Relaxed structures from a DFT study of CH3CH2C(O)CHCCHC adsorbed on Ru(0001)

They can include metastable forms and reference structures, such as a clean host or a free molecule. Learned potentials proposed many of the starting structures, and made any amorphous part.

A slab (C7H7ORu64), relaxed in rev-vdW-DF2 with the first 32 atoms held:
79
Lattice="10.8425 0 0 -5.4212 9.3898 0 0 0 25" pbc="T T F"
Ru 0 1.565 6
Ru 2.711 1.565 6
Ru 5.421 1.565 6
Ru 8.132 1.565 6
Ru -1.355 3.912 6
Ru 1.355 3.912 6
Ru 4.066 3.912 6
Ru 6.777 3.912 6
Ru -2.711 6.26 6
Ru 0 6.26 6
Ru 2.711 6.26 6
Ru 5.421 6.26 6
Ru -4.066 8.607 6
Ru -1.355 8.607 6
Ru 1.355 8.607 6
Ru 4.066 8.607 6
Ru 1.355 0.783 8.138
Ru 4.066 0.783 8.138
Ru 6.777 0.783 8.138
Ru 9.487 0.783 8.138
Ru 0 3.13 8.138
Ru 2.711 3.13 8.138
Ru 5.421 3.13 8.138
Ru 8.132 3.13 8.138
Ru -1.355 5.477 8.138
Ru 1.355 5.477 8.138
Ru 4.066 5.477 8.138
Ru 6.777 5.477 8.138
Ru -2.711 7.825 8.138
Ru 0 7.825 8.138
Ru 2.711 7.825 8.138
Ru 5.421 7.825 8.138
Ru 5.42 1.564 10.239
Ru 0.001 1.564 10.279
Ru 2.729 1.559 10.281
Ru 8.151 1.567 10.269
Ru -1.35 3.914 10.259
Ru 1.359 3.916 10.272
Ru 4.058 3.896 10.273
Ru 6.783 3.915 10.275
Ru 0 6.244 10.269
Ru -2.698 6.257 10.272
Ru 2.717 6.26 10.271
Ru 5.428 6.257 10.271
Ru -4.062 8.608 10.271
Ru -1.348 8.617 10.274
Ru 1.356 8.583 10.254
Ru 4.072 8.603 10.267
Ru 6.81 0.726 12.323
Ru 1.398 0.751 12.328
Ru 2.688 3.155 12.325
Ru -1.381 5.485 12.331
Ru 1.373 5.509 12.324
Ru 4.062 5.473 12.334
Ru 6.776 5.475 12.335
Ru -0.002 7.773 12.327
Ru 2.707 7.792 12.324
Ru 5.434 7.813 12.326
Ru -2.689 7.857 12.339
Ru 4.026 0.753 12.442
Ru 9.522 0.753 12.405
Ru -0.009 3.141 12.365
Ru 8.105 3.157 12.389
Ru 5.414 3.257 12.386
C 5.436 1.657 13.579
C 7.87 1.869 14
C 6.577 1.344 14.402
O -0.151 2.996 14.431
C 9.055 1.219 14.561
C -0.543 1.855 14.88
H 2.287 1.404 15.026
H 8.867 0.319 15.165
H 6.505 0.623 15.228
H 0.25 0.104 15.809
C 0.32 1.196 15.937
C 1.768 1.665 15.965
H 1.835 2.754 16.089
H 2.311 1.182 16.79
H -0.172 1.415 16.905

A slab (C7H7ORu64), relaxed in rev-vdW-DF2 with the first 32 atoms held:
79
Lattice="10.8425 0 0 -5.4212 9.3898 0 0 0 25" pbc="T T F"
Ru 0 1.565 6
Ru 2.711 1.565 6
Ru 5.421 1.565 6
Ru 8.132 1.565 6
Ru -1.355 3.912 6
Ru 1.355 3.912 6
Ru 4.066 3.912 6
Ru 6.777 3.912 6
Ru -2.711 6.26 6
Ru 0 6.26 6
Ru 2.711 6.26 6
Ru 5.421 6.26 6
Ru -4.066 8.607 6
Ru -1.355 8.607 6
Ru 1.355 8.607 6
Ru 4.066 8.607 6
Ru 1.355 0.783 8.138
Ru 4.066 0.783 8.138
Ru 6.777 0.783 8.138
Ru 9.487 0.783 8.138
Ru 0 3.13 8.138
Ru 2.711 3.13 8.138
Ru 5.421 3.13 8.138
Ru 8.132 3.13 8.138
Ru -1.355 5.477 8.138
Ru 1.355 5.477 8.138
Ru 4.066 5.477 8.138
Ru 6.777 5.477 8.138
Ru -2.711 7.825 8.138
Ru 0 7.825 8.138
Ru 2.711 7.825 8.138
Ru 5.421 7.825 8.138
Ru 4.07 8.596 10.243
Ru 0.016 1.567 10.266
Ru 2.717 1.558 10.257
Ru 5.416 1.561 10.271
Ru 8.119 1.567 10.253
Ru -1.35 3.909 10.269
Ru 1.363 3.906 10.274
Ru 4.076 3.9 10.272
Ru 6.786 3.903 10.269
Ru 5.405 6.248 10.273
Ru -2.703 6.255 10.271
Ru 0.005 6.256 10.271
Ru 2.718 6.266 10.285
Ru -4.059 8.6 10.277
Ru -1.345 8.606 10.273
Ru 1.374 8.597 10.274
Ru 4.059 0.746 12.328
Ru 6.738 0.802 12.329
Ru 9.46 0.831 12.332
Ru 5.458 3.127 12.322
Ru 8.107 3.136 12.322
Ru 4.084 5.437 12.325
Ru -1.367 5.49 12.325
Ru 1.358 5.525 12.341
Ru 6.771 5.471 12.329
Ru -2.715 7.819 12.333
Ru 0.038 7.834 12.336
Ru 1.365 0.739 12.398
Ru 2.722 3.108 12.355
Ru -0.007 3.168 12.394
Ru 2.672 7.805 12.439
Ru 5.524 7.75 12.383
C 4.156 8.555 13.59
C 0.121 1.172 14.018
C 9.868 0.309 14.416
O 2.469 3.066 14.382
C 0.114 2.534 14.548
H 1.519 5.535 14.607
C 1.231 3.41 14.653
H -1.016 5.206 14.971
H -0.775 2.839 15.113
H 9.199 0.603 15.237
C 1.096 4.768 15.314
C -0.276 5.212 15.793
H 1.831 4.777 16.14
H -0.228 6.241 16.175
H -0.659 4.566 16.598

A slab (C7H7ORu64), relaxed in rev-vdW-DF2 with the first 32 atoms held:
79
Lattice="10.8425 0 0 -5.4212 9.3898 0 0 0 25" pbc="T T F"
Ru 0 1.565 6
Ru 2.711 1.565 6
Ru 5.421 1.565 6
Ru 8.132 1.565 6
Ru -1.355 3.912 6
Ru 1.355 3.912 6
Ru 4.066 3.912 6
Ru 6.777 3.912 6
Ru -2.711 6.26 6
Ru 0 6.26 6
Ru 2.711 6.26 6
Ru 5.421 6.26 6
Ru -4.066 8.607 6
Ru -1.355 8.607 6
Ru 1.355 8.607 6
Ru 4.066 8.607 6
Ru 1.355 0.783 8.138
Ru 4.066 0.783 8.138
Ru 6.777 0.783 8.138
Ru 9.487 0.783 8.138
Ru 0 3.13 8.138
Ru 2.711 3.13 8.138
Ru 5.421 3.13 8.138
Ru 8.132 3.13 8.138
Ru -1.355 5.477 8.138
Ru 1.355 5.477 8.138
Ru 4.066 5.477 8.138
Ru 6.777 5.477 8.138
Ru -2.711 7.825 8.138
Ru 0 7.825 8.138
Ru 2.711 7.825 8.138
Ru 5.421 7.825 8.138
Ru -4.076 8.615 10.238
Ru 0.017 1.555 10.28
Ru 2.709 1.557 10.279
Ru 5.436 1.571 10.271
Ru 8.127 1.561 10.277
Ru -1.357 3.906 10.272
Ru 1.362 3.907 10.268
Ru 4.074 3.907 10.269
Ru 6.778 3.908 10.254
Ru -2.711 6.24 10.263
Ru 5.435 6.247 10.288
Ru 0.009 6.261 10.261
Ru 2.718 6.258 10.275
Ru -1.333 8.619 10.262
Ru 1.357 8.603 10.268
Ru 4.069 8.613 10.274
Ru 4.104 0.829 12.325
Ru 6.776 0.787 12.328
Ru 9.447 0.814 12.331
Ru 0.011 3.093 12.327
Ru 2.702 3.099 12.336
Ru 8.126 3.099 12.324
Ru 5.433 3.159 12.339
Ru 1.396 5.453 12.332
Ru 4.086 5.476 12.339
Ru -2.674 7.842 12.311
Ru 2.732 7.84 12.329
Ru 1.353 0.854 12.431
Ru -1.337 5.435 12.372
Ru 6.767 5.492 12.44
Ru -0.011 7.827 12.373
Ru 5.307 7.773 12.387
C -4.16 8.591 13.577
C -3.054 6.45 14.015
O -0.259 7.5 14.395
C -3.293 7.81 14.418
H 1.434 5.45 14.544
C -1.885 5.699 14.5
C -0.565 6.239 14.629
H -0.106 3.393 14.867
H -2.065 4.727 14.965
H -2.693 8.271 15.212
C 0.557 5.44 15.257
C 0.269 4.017 15.702
H 1.186 3.539 16.071
H 0.934 6.052 16.097
H -0.483 3.986 16.505

A slab (C7H7ORu64), relaxed in rev-vdW-DF2 with the first 32 atoms held:
79
Lattice="10.8425 0 0 -5.4212 9.3898 0 0 0 25" pbc="T T F"
Ru 0 1.565 6
Ru 2.711 1.565 6
Ru 5.421 1.565 6
Ru 8.132 1.565 6
Ru -1.355 3.912 6
Ru 1.355 3.912 6
Ru 4.066 3.912 6
Ru 6.777 3.912 6
Ru -2.711 6.26 6
Ru 0 6.26 6
Ru 2.711 6.26 6
Ru 5.421 6.26 6
Ru -4.066 8.607 6
Ru -1.355 8.607 6
Ru 1.355 8.607 6
Ru 4.066 8.607 6
Ru 1.355 0.783 8.138
Ru 4.066 0.783 8.138
Ru 6.777 0.783 8.138
Ru 9.487 0.783 8.138
Ru 0 3.13 8.138
Ru 2.711 3.13 8.138
Ru 5.421 3.13 8.138
Ru 8.132 3.13 8.138
Ru -1.355 5.477 8.138
Ru 1.355 5.477 8.138
Ru 4.066 5.477 8.138
Ru 6.777 5.477 8.138
Ru -2.711 7.825 8.138
Ru 0 7.825 8.138
Ru 2.711 7.825 8.138
Ru 5.421 7.825 8.138
Ru 5.424 6.248 10.245
Ru 0.007 1.562 10.266
Ru 2.719 1.559 10.274
Ru 5.432 1.552 10.271
Ru 8.142 1.555 10.269
Ru -1.347 3.907 10.271
Ru 1.359 3.909 10.271
Ru 4.074 3.919 10.288
Ru 6.759 3.901 10.272
Ru 2.73 6.249 10.274
Ru -2.704 6.252 10.277
Ru 0.012 6.258 10.274
Ru -4.05 8.609 10.267
Ru -1.348 8.599 10.256
Ru 1.351 8.603 10.271
Ru 4.053 8.609 10.253
Ru 4.083 0.757 12.348
Ru 6.815 0.779 12.322
Ru 9.467 0.791 12.322
Ru -0.017 3.141 12.32
Ru 5.443 3.089 12.325
Ru 8.127 3.124 12.329
Ru -1.359 5.468 12.333
Ru 1.392 5.487 12.335
Ru -0.007 7.788 12.326
Ru 2.672 7.843 12.33
Ru 5.394 7.872 12.332
Ru 1.35 0.817 12.394
Ru 2.712 3.177 12.35
Ru 6.878 5.403 12.384
Ru 4.029 5.459 12.44
Ru -2.702 7.781 12.397
C 5.511 6.209 13.593
C -3.946 8.216 14.022
O 3.845 0.687 14.373
C 5.801 7.354 14.419
C 1.478 0.191 14.541
H 2.808 3.222 14.493
C 2.608 1.063 14.605
H 0.602 0.52 15.116
C 2.451 2.435 15.224
H 5.13 7.649 15.239
H 1.391 2.657 15.414
H 4.37 2.417 16.243
C 3.314 2.606 16.477
H 3.216 3.627 16.87
H 3 1.899 17.26

A slab (C7H7ORu64), relaxed in rev-vdW-DF2 with the first 32 atoms held:
79
Lattice="10.8425 0 0 -5.4212 9.3898 0 0 0 25" pbc="T T F"
Ru 0 1.565 6
Ru 2.711 1.565 6
Ru 5.421 1.565 6
Ru 8.132 1.565 6
Ru -1.355 3.912 6
Ru 1.355 3.912 6
Ru 4.066 3.912 6
Ru 6.777 3.912 6
Ru -2.711 6.26 6
Ru 0 6.26 6
Ru 2.711 6.26 6
Ru 5.421 6.26 6
Ru -4.066 8.607 6
Ru -1.355 8.607 6
Ru 1.355 8.607 6
Ru 4.066 8.607 6
Ru 1.355 0.783 8.138
Ru 4.066 0.783 8.138
Ru 6.777 0.783 8.138
Ru 9.487 0.783 8.138
Ru 0 3.13 8.138
Ru 2.711 3.13 8.138
Ru 5.421 3.13 8.138
Ru 8.132 3.13 8.138
Ru -1.355 5.477 8.138
Ru 1.355 5.477 8.138
Ru 4.066 5.477 8.138
Ru 6.777 5.477 8.138
Ru -2.711 7.825 8.138
Ru 0 7.825 8.138
Ru 2.711 7.825 8.138
Ru 5.421 7.825 8.138
Ru 1.363 3.899 10.243
Ru -2.703 6.25 10.237
Ru 0.022 1.561 10.274
Ru 2.716 1.563 10.274
Ru 5.433 1.554 10.263
Ru 8.139 1.563 10.272
Ru -1.344 3.929 10.309
Ru 4.063 3.905 10.264
Ru 6.795 3.913 10.268
Ru -0.011 6.255 10.286
Ru 2.732 6.265 10.255
Ru 5.439 6.252 10.268
Ru -4.069 8.599 10.264
Ru -1.342 8.598 10.277
Ru 1.362 8.605 10.271
Ru 4.067 8.6 10.267
Ru 1.365 0.721 12.32
Ru 4.073 0.818 12.322
Ru 6.791 0.793 12.324
Ru 9.501 0.775 12.333
Ru 5.399 3.123 12.323
Ru 8.14 3.114 12.345
Ru 6.769 5.43 12.316
Ru 1.413 5.497 12.346
Ru 4.108 5.497 12.316
Ru -2.722 7.817 12.322
Ru 2.742 7.834 12.321
Ru 5.384 7.815 12.316
Ru -0.093 3.051 12.39
Ru 2.799 3.064 12.412
Ru 0.026 7.872 12.429
Ru -1.373 5.455 12.58
C 1.351 3.772 13.572
C 0.084 5.765 14.037
O -2.341 6.869 14.145
C 1.14 4.888 14.443
C -0.052 7.11 14.588
C -1.354 7.63 14.654
H 5.129 0.868 15.025
H -2.651 9.262 15.077
H 0.734 7.531 15.222
H 1.836 5.151 15.251
C -1.789 8.76 15.547
C 4.709 0.383 15.923
H -2.186 8.271 16.459
H 0.117 9.311 16.478
H 4.278 1.171 16.556
